Relaxed surfaces of Ta3Co3GaSb2 (Imm2)

Miller indices refer to the conventional cell with roughly a = 4.1 Å, b = 12.4 Å, c = 5.8 Å. A slab's termination, or an adsorbate's site, needn't be the most stable one. Unless it was free, the lattice is the bulk crystal's, which may come from another functional.

A (010) slab (9 Co, 3 Ga, 6 Sb and 9 Ta atoms), relaxed in r2SCAN:
27
Lattice="4.1209 0 0 0 5.8508 0 0 0 31.5373" pbc="T T F"
Sb 0 0.081 7.236
Ta 0 2.954 7.696
Co 2.06 4.347 7.695
Ta 2.06 5.835 9.488
Co 0 1.473 9.6
Ga 2.06 2.9 9.588
Ta 0 2.943 11.502
Sb 0 0.014 11.643
Co 2.06 4.4 11.663
Co 0 1.449 13.735
Sb 2.06 2.914 13.658
Ta 2.06 5.843 13.819
Ta 0 2.878 15.769
Co 2.06 4.343 15.769
Ga 0 5.814 15.769
Ta 2.06 5.843 17.718
Co 0 1.449 17.802
Sb 2.06 2.914 17.88
Sb 0 0.014 19.895
Co 2.06 4.4 19.874
Ta 0 2.943 20.035
Co 0 1.473 21.938
Ga 2.06 2.9 21.949
Ta 2.06 5.835 22.05
Ta 0 2.954 23.841
Co 2.06 4.347 23.843
Sb 0 0.081 24.302

A (051) slab (15 Co, 5 Ga, 10 Sb and 15 Ta atoms), relaxed in r2SCAN with the first 16 atoms held:
45
Lattice="4.1209 0 0 2.0604 15.8884 0 0 0 26.6177" pbc="T T F"
Ga 2.06 10.489 11.501
Co 2.06 5.672 11.678
Ta 2.06 0.766 12.019
Sb 4.121 6.991 12.314
Co 4.121 2.152 12.483
Ta 2.06 13.165 12.636
Sb 2.06 3.527 12.99
Co 4.121 14.519 13.21
Ta 4.121 9.761 13.288
Ga 2.06 15.875 13.785
Co 2.06 11.058 13.962
Ta 2.06 6.152 14.304
Sb 4.121 12.378 14.598
Co 4.121 7.538 14.768
Ta 4.121 2.663 14.92
Sb 2.06 8.913 15.275
Ta 4.121 5.881 7.601
Co 2.06 7.134 8.068
Ta 2.06 2.503 8.161
Sb 4.121 8.753 8.225
Co 4.121 3.722 8.688
Ta 2.06 14.814 8.856
Ga 2.06 5.079 9.266
Co 2.06 0.247 9.423
Ta 4.121 11.212 9.699
Sb 4.121 1.579 10.011
Co 2.06 12.647 10.156
Ta 2.06 7.837 10.313
Sb 4.121 13.973 10.706
Co 4.121 9.175 10.944
Ta 4.121 4.366 11.041
Co 2.06 4.039 15.444
Ta 4.121 15.19 15.66
Ga 4.121 5.339 16.021
Co 4.121 0.582 16.166
Ta 2.06 11.589 16.62
Sb 2.06 1.913 17.043
Co 4.121 12.928 16.98
Ta 4.121 7.992 17.26
Sb 2.06 14.316 17.594
Co 2.06 9.364 17.707
Ta 2.06 4.615 17.772
Ga 4.121 10.635 18.062
Co 4.121 5.853 18.347
Sb 2.06 7.179 19.154

A (101) slab (12 Co, 4 Ga, 8 Sb and 12 Ta atoms), relaxed in r2SCAN with the first 18 atoms held:
36
Lattice="7.1563 0 0 -3.5782 6.2044 0 0 0 26.7078" pbc="T T F"
Ga 4.772 0 10.819
Sb 1.212 2.114 10.832
Sb 4.791 4.09 10.832
Co 2.38 0 11.655
Co -1.171 2.044 11.674
Co 2.408 4.16 11.674
Ta 7.148 0 12.493
Ta 3.608 1.93 12.52
Ta 0.03 4.274 12.52
Ga 2.399 0 14.188
Sb -1.161 2.114 14.201
Sb 2.418 4.09 14.201
Co 0.007 0 15.024
Co 3.613 2.044 15.043
Co 0.035 4.16 15.043
Ta 4.775 0 15.862
Ta 1.235 1.93 15.889
Ta -2.343 4.274 15.889
Sb 3.575 2.088 7.37
Sb -0.003 4.117 7.37
Ga 0.044 0 7.801
Co 4.788 0 8.353
Co 1.2 2.064 8.382
Co -2.378 4.141 8.382
Ta 2.444 0 9.072
Ta 5.95 2.012 9.07
Ta 2.372 4.192 9.07
Ga 7.147 0 17.513
Sb 3.627 2.099 17.62
Sb 0.049 4.106 17.62
Co 4.836 0 18.367
Co 1.204 2.009 18.375
Co -2.374 4.195 18.375
Ta 2.276 0 19.128
Ta -1.084 1.923 19.178
Ta 2.494 4.281 19.178

A (031) slab (12 Co, 4 Ga, 8 Sb and 12 Ta atoms), relaxed in r2SCAN with the first 18 atoms held:
36
Lattice="4.1209 0 0 2.0604 10.7478 0 0 0 26.8689" pbc="T T F"
Ta 4.121 9.645 10.827
Ta 4.121 2.362 10.913
Ta 2.06 5.903 11.053
Co 4.121 0.021 11.762
Co 2.06 3.562 11.762
Co 4.121 7.159 11.801
Ga 4.121 4.766 12.613
Sb 2.06 8.394 12.589
Sb 2.06 1.175 12.664
Ta 2.06 3.675 14.205
Ta 4.121 7.139 14.291
Ta 2.06 10.68 14.431
Co 4.121 4.798 15.139
Co 2.06 8.34 15.14
Co 2.06 1.188 15.178
Sb 4.121 2.424 15.966
Sb 2.06 5.953 16.041
Ga 4.121 9.543 15.99
Ta 4.121 4.796 7.573
Ta 2.06 1.1 7.725
Ta 2.06 8.453 7.658
Co 4.121 2.377 8.415
Co 2.06 5.972 8.411
Co 4.121 9.561 8.422
Ga 4.121 0.022 9.241
Sb 2.06 3.591 9.194
Sb 4.121 7.147 9.251
Ta 2.06 1.127 17.726
Ta 2.06 8.429 17.695
Ta 4.121 4.769 17.847
Co 4.121 2.376 18.418
Co 2.06 5.974 18.483
Co 4.121 9.559 18.475
Ga 2.06 3.53 19.054
Sb 4.121 7.185 19.438
Sb 4.121 0.031 19.478
